Relaxed crystal structures

Y3VO6 (R-3), relaxed in HSE06:
{"group": "R-3", "cell": {"a": 9.345, "c": 10.709}, "sites": [["Y", "18f", 0.0427, 0.2678, 0.2023], ["V", "3a", 0, 0, 0], ["V", "3b", 0, 0, 0.5], ["O", "18f", 0.0277, 0.1843, 0.8846], ["O", "18f", 0.0283, 0.2039, 0.4029]]}

Y3VO6 (Cmc21), relaxed in HSE06:
{"group": "Cmc2_1", "cell": {"a": 8.83, "b": 11.083, "c": 5.451}, "sites": [["Y", "4a", 0, 0.1021, 0], ["Y", "8b", 0.194, 0.3943, 0.0453], ["V", "4a", 0, 0.3068, 0.5777], ["O", "4a", 0, 0.2856, 0.2339], ["O", "4a", 0, 0.4583, 0.7447], ["O", "8b", 0.1574, 0.2353, 0.7621], ["O", "8b", 0.1607, 0.0169, 0.2732]]}
